Relaxed surfaces of NiPtSi2 (Pmn21)

Miller indices refer to the conventional cell with roughly a = 3.5 Å, b = 5.3 Å, c = 5.8 Å. A slab's termination, or an adsorbate's site, needn't be the most stable one. Unless it was free, the lattice is the bulk crystal's, which may come from another functional.

A (101) slab (6 Ni, 6 Pt and 12 Si atoms), relaxed in RPBE with the first 14 atoms held:
24
Lattice="5.4343 0 0 0 6.8701 0 0 0 22.2893" pbc="T T F"
Si 0.473 1.091 5.968
Si 4.961 4.526 5.968
Pt 1.361 3.213 6.763
Pt 4.074 6.648 6.763
Ni 4.129 2.57 7.088
Ni 1.306 6.005 7.088
Si 2.326 1.134 7.8
Si 3.108 4.569 7.8
Si 0.4 2.711 8.889
Si 5.035 6.146 8.889
Pt 4.048 1.368 9.693
Pt 1.387 4.803 9.693
Ni 1.351 0.772 10.05
Ni 4.083 4.207 10.05
Si 2.36 2.783 10.852
Si 3.074 6.218 10.852
Si 5.051 0.926 11.976
Si 0.383 4.361 11.976
Pt 4.024 3.005 12.762
Pt 1.411 6.44 12.762
Ni 1.368 2.341 12.852
Ni 4.066 5.776 12.852
Si 3.158 0.912 13.775
Si 2.276 4.347 13.775

A (101) slab with C added as an adsorbate (1 C, 6 Ni, 6 Pt and 12 Si atoms), relaxed in RPBE with the first 14 atoms held:
25
Lattice="5.4343 0 0 0 6.8701 0 0 0 22.2893" pbc="T T F"
Si 0.473 1.091 5.968
Si 4.961 4.526 5.968
Pt 1.361 3.213 6.763
Pt 4.074 6.648 6.763
Ni 4.129 2.57 7.088
Ni 1.306 6.005 7.088
Si 2.326 1.134 7.8
Si 3.108 4.569 7.8
Si 0.4 2.711 8.889
Si 5.035 6.146 8.889
Pt 4.048 1.368 9.693
Pt 1.387 4.803 9.693
Ni 1.351 0.772 10.05
Ni 4.083 4.207 10.05
Si 2.335 2.786 10.784
Si 3.093 6.225 10.887
Si 5.019 0.879 11.996
Si 0.391 4.38 11.952
Pt 4.035 3.029 12.634
Ni 1.346 2.277 12.755
Pt 1.388 6.389 12.895
Ni 4.05 5.847 12.954
Si 2.346 4.352 13.762
Si 3.092 0.986 13.958
C 2.511 2.651 14.398

A (101) slab with C added as an adsorbate (1 C, 6 Ni, 6 Pt and 12 Si atoms), relaxed in RPBE with the first 14 atoms held:
25
Lattice="5.4343 0 0 0 6.8701 0 0 0 22.2893" pbc="T T F"
Si 3.16 0.929 5.99
Si 2.274 4.364 5.99
Ni 1.355 2.354 6.885
Ni 4.08 5.789 6.885
Pt 4.015 3.017 7.018
Pt 1.419 6.452 7.018
Si 5.058 0.942 7.803
Si 0.376 4.377 7.803
Si 2.302 2.788 8.889
Si 3.132 6.223 8.889
Ni 1.351 0.772 9.739
Ni 4.083 4.207 9.739
Pt 4.048 1.368 10.096
Pt 1.387 4.803 10.096
Si 0.404 2.704 10.815
Si 5.065 6.168 10.921
Si 2.31 1.057 11.981
Si 3.145 4.536 11.952
Ni 4.118 2.452 12.66
Ni 1.297 5.994 12.817
Pt 1.416 3.18 12.912
Pt 4.03 6.532 13.112
Si 0.332 1.129 13.907
Si 5.017 4.48 13.883
C 5.099 2.751 14.438

A (101) slab with O added as an adsorbate (6 Ni, 1 O, 6 Pt and 12 Si atoms), relaxed in RPBE with the first 14 atoms held:
25
Lattice="5.4343 0 0 0 6.8701 0 0 0 22.2893" pbc="T T F"
Si 3.16 0.929 5.99
Si 2.274 4.364 5.99
Ni 1.355 2.354 6.885
Ni 4.08 5.789 6.885
Pt 4.015 3.017 7.018
Pt 1.419 6.452 7.018
Si 5.058 0.942 7.803
Si 0.376 4.377 7.803
Si 2.302 2.788 8.889
Si 3.132 6.223 8.889
Ni 1.351 0.772 9.739
Ni 4.083 4.207 9.739
Pt 4.048 1.368 10.096
Pt 1.387 4.803 10.096
Si 5.018 6.138 10.751
Si 0.303 2.813 11.022
Si 2.3 1.397 12.031
Si 3.138 4.558 12.082
Ni 1.384 6.209 12.343
Ni 4.117 2.56 12.723
Pt 4.08 6.674 12.832
Pt 1.245 3.377 13.26
Si 0.392 1.148 13.856
Si 0.329 5.469 14.204
O 0.637 0.011 15.16

A (101) slab with O added as an adsorbate (6 Ni, 1 O, 6 Pt and 12 Si atoms), relaxed in RPBE with the first 14 atoms held:
25
Lattice="5.4343 0 0 0 6.8701 0 0 0 22.2893" pbc="T T F"
Si 0.473 1.091 5.968
Si 4.961 4.526 5.968
Pt 1.361 3.213 6.763
Pt 4.074 6.648 6.763
Ni 4.129 2.57 7.088
Ni 1.306 6.005 7.088
Si 2.326 1.134 7.8
Si 3.108 4.569 7.8
Si 0.4 2.711 8.889
Si 5.035 6.146 8.889
Pt 4.048 1.368 9.693
Pt 1.387 4.803 9.693
Ni 1.351 0.772 10.05
Ni 4.083 4.207 10.05
Si 3.083 6.216 10.694
Si 2.423 2.803 10.93
Si 5.073 0.964 11.97
Si 0.481 4.105 12.11
Ni 4.272 5.685 12.486
Pt 1.462 6.265 12.556
Ni 1.392 2.125 12.798
Pt 3.971 2.935 13.102
Si 3.102 0.727 13.731
Si 2.829 4.98 14.107
O 3.367 6.426 14.973

A (101) slab with O added as an adsorbate (6 Ni, 1 O, 6 Pt and 12 Si atoms), relaxed in RPBE with the first 14 atoms held:
25
Lattice="5.4343 0 0 0 6.8701 0 0 0 22.2893" pbc="T T F"
Si 0.473 1.091 5.968
Si 4.961 4.526 5.968
Pt 1.361 3.213 6.763
Pt 4.074 6.648 6.763
Ni 4.129 2.57 7.088
Ni 1.306 6.005 7.088
Si 2.326 1.134 7.8
Si 3.108 4.569 7.8
Si 0.4 2.711 8.889
Si 5.035 6.146 8.889
Pt 4.048 1.368 9.693
Pt 1.387 4.803 9.693
Ni 1.351 0.772 10.05
Ni 4.083 4.207 10.05
Si 2.331 2.785 10.848
Si 3.079 6.216 10.856
Si 5.084 0.922 11.985
Si 0.381 4.384 11.956
Pt 4.005 3.024 12.682
Ni 1.337 2.352 12.849
Pt 1.424 6.409 12.811
Ni 4.067 5.81 12.885
Si 3.153 0.975 13.66
Si 2.361 4.369 13.842
O 1.6 3.618 15.003

A (101) slab (6 Ni, 6 Pt and 12 Si atoms), relaxed in RPBE with the first 14 atoms held:
24
Lattice="5.4343 0 0 0 6.8701 0 0 0 22.2893" pbc="T T F"
Si 3.16 0.929 5.99
Si 2.274 4.364 5.99
Ni 1.355 2.354 6.885
Ni 4.08 5.789 6.885
Pt 4.015 3.017 7.018
Pt 1.419 6.452 7.018
Si 5.058 0.942 7.803
Si 0.376 4.377 7.803
Si 2.302 2.788 8.889
Si 3.132 6.223 8.889
Ni 1.351 0.772 9.739
Ni 4.083 4.207 9.739
Pt 4.048 1.368 10.096
Pt 1.387 4.803 10.096
Si 0.359 2.738 10.878
Si 5.075 6.174 10.878
Si 2.319 1.144 11.98
Si 3.116 4.579 11.981
Ni 4.125 2.577 12.699
Ni 1.309 6.012 12.699
Pt 1.357 3.221 12.995
Pt 4.077 6.656 12.996
Si 0.468 1.104 13.81
Si 4.967 4.539 13.81

A (101) slab (8 Ni, 8 Pt and 16 Si atoms), relaxed in r2SCAN with the first 12 atoms held:
32
Lattice="5.3598 0 0 0 6.7804 0 0 0 25.18" pbc="T T F"
Ni 1.337 0.753 10.942
Ni 4.023 4.144 10.942
Pt 3.993 1.34 11.294
Pt 1.367 4.73 11.294
Si 0.398 2.66 12.086
Si 4.962 6.05 12.086
Si 2.268 0.948 13.094
Si 3.092 4.338 13.094
Ni 4.023 2.348 13.934
Ni 1.337 5.738 13.934
Pt 1.367 2.934 14.286
Pt 3.993 6.325 14.286
Si 3.123 0.911 7.228
Si 2.237 4.302 7.228
Ni 1.352 2.33 8.158
Ni 4.008 5.72 8.158
Pt 3.958 2.98 8.263
Pt 1.401 6.371 8.263
Si 4.982 0.929 9.02
Si 0.378 4.319 9.02
Si 2.32 2.735 10.134
Si 3.04 6.125 10.134
Si 0.363 0.891 15.078
Si 4.997 4.281 15.078
Si 3.072 2.687 16.174
Si 2.287 6.077 16.174
Ni 4.068 0.715 16.855
Ni 1.292 4.105 16.855
Pt 1.327 1.347 17.173
Pt 4.033 4.737 17.173
Si 4.883 2.64 17.996
Si 0.477 6.031 17.996

A (001) slab (12 Ni, 12 Pt and 24 Si atoms), relaxed in r2SCAN with the first 22 atoms held:
48
Lattice="5.3598 0 0 0 6.9785 0 0 0 30.7113" pbc="T T F"
Pt 3.993 1.745 11.384
Pt 3.993 5.234 11.384
Si 2.268 0 11.974
Si 2.268 3.489 11.974
Si 0.398 1.745 12.924
Si 0.398 5.234 12.924
Ni 4.023 0 13.607
Ni 4.023 3.489 13.607
Pt 1.367 0 14.291
Pt 1.367 3.489 14.291
Si 3.092 1.745 14.881
Si 3.092 5.234 14.881
Si 4.962 0 15.831
Si 4.962 3.489 15.831
Ni 1.337 1.745 16.514
Ni 1.337 5.234 16.514
Pt 3.993 1.745 17.198
Pt 3.993 5.234 17.198
Si 2.268 0 17.788
Si 2.268 3.489 17.788
Si 0.398 1.745 18.737
Si 0.398 5.234 18.737
Si 5.102 5.236 7.236
Si 0.495 1.746 7.374
Ni 4.178 0.252 8.017
Ni 4.177 3.24 8.018
Pt 1.411 3.751 8.36
Pt 1.411 6.721 8.361
Si 2.804 1.746 8.995
Si 3.239 5.236 8.982
Si 5.129 3.492 10.093
Si 5.127 6.975 10.093
Ni 1.313 1.744 10.759
Ni 1.336 5.234 10.765
Ni 4.012 3.489 19.334
Ni 4.06 0.001 19.445
Pt 1.413 6.977 20.048
Pt 1.362 3.489 20.09
Si 3.142 1.777 20.679
Si 3.143 5.201 20.678
Si 5.031 0.001 21.776
Ni 1.474 1.403 22.317
Ni 1.475 5.575 22.318
Si 0.503 3.49 22.371
Pt 4.064 2.011 22.857
Pt 4.065 4.97 22.855
Si 2.862 0.001 23.509
Si 2.385 3.49 23.806

A (111) slab (8 Ni, 8 Pt and 16 Si atoms), relaxed in r2SCAN with the first 14 atoms held:
32
Lattice="6.3955 0 0 1.9037 6.5077 0 0 0 24.377" pbc="T T F"
Si 4.489 1.545 10.453
Ni 4.66 6.486 10.733
Si 6.131 4.597 10.855
Si 2.255 5.644 10.887
Pt 3.734 3.836 11.055
Si 1.97 2.195 11.274
Ni 5.96 2.574 12.042
Pt 6.886 6.446 12.335
Si 2.585 0.231 13.065
Ni 2.757 5.172 13.345
Si 4.228 3.283 13.467
Si 6.747 4.33 13.499
Pt 1.83 2.522 13.667
Si 6.462 0.881 13.887
Pt 2.136 2.306 7.505
Si 6.239 2.741 7.805
Si 2.094 0.068 7.984
Si 8.018 5.862 8.241
Ni 4.545 1.149 8.273
Pt 5.682 5.018 8.449
Si 3.87 3.398 8.589
Ni 1.474 3.891 9.533
Pt 0.475 1.234 9.76
Ni 4.053 1.262 14.64
Pt 4.974 5.1 14.922
Ni 7.282 4.118 15.817
Si 2.636 5.559 15.769
Si 4.749 3.032 16.137
Pt 6.456 1.416 16.15
Si 2.384 2.486 16.241
Si 6.582 6.236 16.484
Ni 2.473 0.328 16.666

A (120) slab (10 Ni, 10 Pt and 20 Si atoms), relaxed in r2SCAN:
40
Lattice="5.8137 0 0 0 8.7993 0 0 0 24.4378" pbc="T T F"
Si 3.847 2.803 7.343
Si 5.13 7.393 7.262
Pt 4.717 5.044 7.581
Ni 4.007 0.571 7.656
Pt 1.932 1.935 8.577
Ni 0.949 6.439 8.646
Si 2.241 8.301 8.62
Si 0.576 3.915 8.667
Si 3.17 5.919 9.036
Si 5.394 1.492 9.126
Ni 4.065 3.407 9.676
Pt 4.584 7.794 9.702
Pt 1.819 4.741 10.632
Ni 1.053 0.328 10.659
Si 2.362 2.294 10.91
Si 0.407 6.696 10.952
Si 5.342 4.18 11.385
Si 3.21 8.613 11.388
Pt 4.669 1.725 11.636
Ni 4.031 6.095 11.726
Ni 1.124 3.093 12.711
Pt 1.762 7.463 12.802
Si 0.303 0.574 13.05
Si 2.435 5.008 13.053
Si 3.314 2.492 13.485
Si 5.269 6.893 13.528
Ni 3.96 0.061 13.779
Pt 4.726 4.447 13.806
Pt 1.677 1.394 14.736
Ni 1.158 5.78 14.762
Si 2.487 7.696 15.312
Si 0.263 3.269 15.402
Si 5.148 0.887 15.817
Ni 3.856 2.749 15.792
Si 3.483 5.272 15.771
Pt 4.839 7.253 15.861
Ni 1.1 8.617 16.782
Pt 1.811 4.143 16.857
Si 0.94 6.385 17.095
Si 2.223 1.795 17.176
